Relaxed structures: I4/mcm TiSb2(101) on P63/mmc Tl(10-11)

3 cells of TiSb2(101) on 4 of Tl(10-11), with [010] along [2-1-1-3]; the film is strained by +2.5% and −2.6% in the plane and +0.2% along its normal. The learned potential PET-MAD placed the film on the substrate, for up to three pairs of terminations. DFT then relaxed up to 6 Å on each side of the interface, with the rest of the substrate held and the rest of the film rigid, and the same atoms of each slab alone.

The interface (36 Sb, 18 Ti and 40 Tl atoms), relaxed in r2SCAN+rVV10:
94
Lattice="1.7494 6.3083 0 -12.246 6.3083 0 0 0 38.4" pbc="T T F"
Tl 0.016 1.352 6.793
Tl -8.731 7.66 6.793
Tl -5.232 7.66 6.793
Tl -1.733 7.66 6.793
Tl -6.986 4.662 7.17
Tl -3.487 4.662 7.17
Tl 0.012 4.662 7.17
Tl -8.735 10.97 7.17
Tl -5.234 2.721 9.474
Tl -1.735 2.72 9.474
Tl -10.482 9.029 9.474
Tl -6.983 9.029 9.474
Tl -8.749 6.106 9.864
Tl -5.25 6.106 9.864
Tl -1.752 6.106 9.864
Tl -10.499 12.414 9.864
Tl -6.998 4.125 12.076
Tl -3.499 4.125 12.076
Tl 0 4.125 12.076
Tl -8.747 10.434 12.076
Tl -1.749 1.214 12.519
Tl -10.497 7.522 12.519
Tl -6.998 7.522 12.519
Tl -3.499 7.522 12.519
Tl -1.674 5.517 14.598
Tl -8.697 5.67 14.65
Tl -5.271 5.344 14.741
Tl -5.348 8.652 15.039
Tl -10.477 11.743 15.019
Tl -3.391 2.601 15.119
Tl -8.693 8.96 15.171
Tl -0.023 2.434 15.373
Tl -3.258 6.391 17.388
Tl -10.28 6.955 17.518
Tl -6.711 10.497 17.543
Tl -5.432 3.243 17.627
Tl -0.484 4.804 17.652
Tl -6.448 6.615 17.685
Tl -2.248 2.033 18.145
Tl -9.794 10.178 18.26
Sb -0.262 0.208 19.871
Sb -3.707 4.407 19.86
Sb -7.247 8.538 19.877
Ti -6.588 4.043 20.356
Ti -1.301 6.14 20.367
Ti -10.103 8.195 20.423
Sb -8.934 5.706 20.694
Sb -3.677 7.825 20.66
Sb -0.171 3.59 20.759
Sb -2.33 2.097 21.998
Sb -5.805 6.312 21.963
Sb -9.314 10.5 21.986
Ti -4.723 3.682 22.515
Ti 0.534 5.775 22.529
Ti -8.207 7.875 22.542
Sb -2.41 5.442 22.91
Sb -11.148 7.528 22.946
Sb -5.894 9.638 22.911
Sb -8.658 5.646 24.243
Sb -3.413 7.757 24.244
Sb 0.084 3.546 24.255
Ti -2.85 3.229 24.686
Ti -6.341 7.429 24.681
Ti -9.845 11.631 24.687
Sb -5.256 4.827 25.104
Sb -0.008 6.93 25.104
Sb -8.755 9.033 25.104
Sb -2.06 5.392 26.435
Sb -10.807 7.495 26.435
Sb -5.559 9.598 26.435
Ti -0.944 2.792 26.878
Ti -4.443 6.997 26.878
Ti -7.942 11.203 26.878
Sb -3.876 2.473 27.288
Sb -7.374 6.678 27.288
Sb -10.873 10.884 27.288
Sb -4.858 4.79 28.608
Sb 0.39 6.893 28.608
Sb -8.357 8.995 28.608
Ti -7.765 4.421 29.009
Ti -2.516 6.524 29.009
Ti -11.264 8.627 29.009
Sb -1.428 3.864 29.632
Sb -10.175 5.966 29.632
Sb -4.927 8.069 29.632
Sb -3.642 2.358 30.96
Sb -7.14 6.563 30.96
Sb -10.639 10.768 30.96
Ti -5.945 4.083 31.109
Ti -0.697 6.186 31.109
Ti -9.444 8.289 31.109
Sb 0.063 1.492 31.616
Sb -3.436 5.697 31.616
Sb -6.935 9.903 31.616

The strained slab of I4/mcm TiSb2(101) alone (36 Sb and 18 Ti atoms), relaxed in r2SCAN+rVV10:
54
Lattice="1.7494 6.3083 0 -12.246 6.3083 0 0 0 25.6" pbc="T T F"
Sb -0.359 0.302 6.94
Sb -3.858 4.507 6.94
Sb -7.357 8.713 6.94
Ti -6.554 3.984 7.461
Ti -1.305 6.086 7.461
Ti -10.053 8.189 7.461
Sb -0.104 3.635 7.65
Sb -8.851 5.738 7.65
Sb -3.603 7.84 7.65
Sb -2.327 2.114 8.881
Sb -5.825 6.319 8.881
Sb -9.324 10.525 8.881
Ti -4.725 3.682 9.572
Ti 0.524 5.785 9.572
Ti -8.223 7.887 9.572
Sb -2.385 5.405 9.973
Sb -11.133 7.508 9.973
Sb -5.884 9.61 9.973
Sb 0.124 3.523 11.292
Sb -8.623 5.626 11.292
Sb -3.375 7.729 11.292
Ti -2.808 3.184 11.705
Ti -6.307 7.389 11.705
Ti -9.805 11.595 11.705
Sb -5.226 4.792 12.134
Sb 0.022 6.894 12.134
Sb -8.725 8.997 12.134
Sb -2.03 5.356 13.464
Sb -10.777 7.459 13.464
Sb -5.529 9.562 13.464
Ti -0.914 2.756 13.907
Ti -4.413 6.962 13.907
Ti -7.912 11.167 13.907
Sb -3.845 2.437 14.317
Sb -7.344 6.642 14.317
Sb -10.843 10.848 14.317
Sb -4.827 4.754 15.638
Sb 0.421 6.857 15.638
Sb -8.326 8.96 15.638
Ti -7.734 4.386 16.039
Ti -2.486 6.488 16.039
Ti -11.233 8.591 16.039
Sb -1.398 3.828 16.661
Sb -10.145 5.931 16.661
Sb -4.897 8.033 16.661
Sb -3.611 2.322 17.99
Sb -7.11 6.527 17.99
Sb -10.609 10.733 17.99
Ti -5.915 4.048 18.139
Ti -0.667 6.15 18.139
Ti -9.414 8.253 18.139
Sb 0.093 1.456 18.645
Sb -3.406 5.661 18.645
Sb -6.905 9.867 18.645
